Relaxed structures from a DFT study of the aqueous equilibrium [IrCl4(H2O)2]⁻ + Cl⁻ ⇌ [IrCl5(H2O)]²⁻ + H2O

They can include metastable forms and fragments. Learned potentials proposed many of the starting structures.

A dissolved species (5 Cl, 2 H, 1 Ir and 1 O atoms, charge -2, singlet), relaxed in B3LYP-D4 in a continuum of water:
9
pbc="F F F"
Ir -0.385 0.132 0.409
Cl -1.351 2.043 -0.686
Cl -2.185 -1.244 -0.396
Cl 0.685 -1.821 1.322
Cl -1.538 0.601 2.415
Cl 1.516 1.468 1.04
O 0.699 -0.303 -1.394
H 1.459 0.308 -1.43
H 1.099 -1.186 -1.28

A dissolved species with 12 outer waters (5 Cl, 26 H, 1 Ir and 13 O atoms, charge -2, singlet), relaxed in B3LYP-D4 in a continuum of water:
45
pbc="F F F"
Ir 1.959 0.894 -0.067
Cl 3.506 2.696 -0.157
Cl 2.233 0.482 -2.429
Cl 3.747 -0.636 0.338
Cl 1.684 1.182 2.299
Cl 0.114 2.397 -0.509
O 0.618 -0.721 0.067
H 0.299 -1.044 -0.809
H -0.199 -0.622 0.638
O -3.604 0.277 -0.07
H -2.971 -0.216 0.503
H -3.123 0.363 -0.921
O -1.405 1.482 3.145
H -0.466 1.587 2.89
H -1.908 2.018 2.488
O -0.199 -1.599 -2.404
H -0.889 -0.895 -2.472
H 0.604 -1.181 -2.771
O -1.866 0.575 -2.268
H -1.238 1.174 -1.807
H -2.115 1.043 -3.08
O 2.891 4.477 -2.761
H 2.121 4.034 -3.176
H 3.07 3.926 -1.971
O -1.599 -0.732 1.534
H -1.567 0.006 2.192
H -1.528 -1.561 2.067
O -1.111 -2.891 3.14
H -0.16 -2.612 3.202
H -1.089 -3.757 2.705
O -2.745 2.702 1.027
H -1.895 2.759 0.551
H -3.158 1.888 0.65
O 0.658 2.946 -3.67
H 1.142 2.117 -3.47
H 0.185 3.1 -2.832
O 2.245 -3.39 0.866
H 2.677 -2.581 0.519
H 1.433 -3.503 0.322
O 1.478 -2.025 3.159
H 1.773 -2.53 2.363
H 1.52 -1.087 2.886
O -0.107 -3.809 -0.626
H -0.185 -3.082 -1.28
H -0.829 -3.647 0.001

A dissolved species with 12 outer waters (5 Cl, 26 H, 1 Ir and 13 O atoms, charge -2, singlet), relaxed in B3LYP-D4 in a continuum of water:
45
pbc="F F F"
Ir -0.242 -1.25 -1.267
Cl 0.952 0.749 -1.764
Cl 1.148 -2.442 -2.81
Cl 1.258 -1.863 0.513
Cl -1.681 -0.115 0.311
Cl -1.777 -0.757 -3.044
O -1.274 -3.052 -0.875
H -1.4 -3.574 -1.712
H -2.188 -2.918 -0.488
O 4.532 0.459 3.947
H 4.375 0.98 3.114
H 5.083 1.033 4.5
O 0.278 3.426 -0.146
H 0.544 2.619 -0.632
H -0.705 3.387 -0.198
O -1.899 2.43 -3.282
H -1.794 1.456 -3.217
H -0.996 2.758 -3.421
O 0.445 0.19 2.764
H 0.795 -0.431 2.086
H -0.496 0.257 2.524
O -4.651 -1.971 -2.348
H -3.803 -1.547 -2.603
H -5.304 -1.256 -2.382
O -3.697 -2.583 0.15
H -3.415 -1.709 0.478
H -4.171 -2.378 -0.693
O 1.474 2.729 2.25
H 1.087 1.846 2.448
H 1.011 3.022 1.429
O -1.299 -4.361 -3.236
H -1.971 -4.011 -3.842
H -0.485 -3.854 -3.445
O 3.711 -0.024 -0.38
H 3.034 0.371 -0.966
H 3.201 -0.749 0.033
O 4.017 1.852 1.671
H 3.108 2.208 1.832
H 3.911 1.199 0.941
O -2.433 2.891 -0.585
H -2.303 1.973 -0.272
H -2.31 2.81 -1.56
O 2.022 -0.007 5.11
H 1.404 0.042 4.353
H 2.906 0.168 4.714
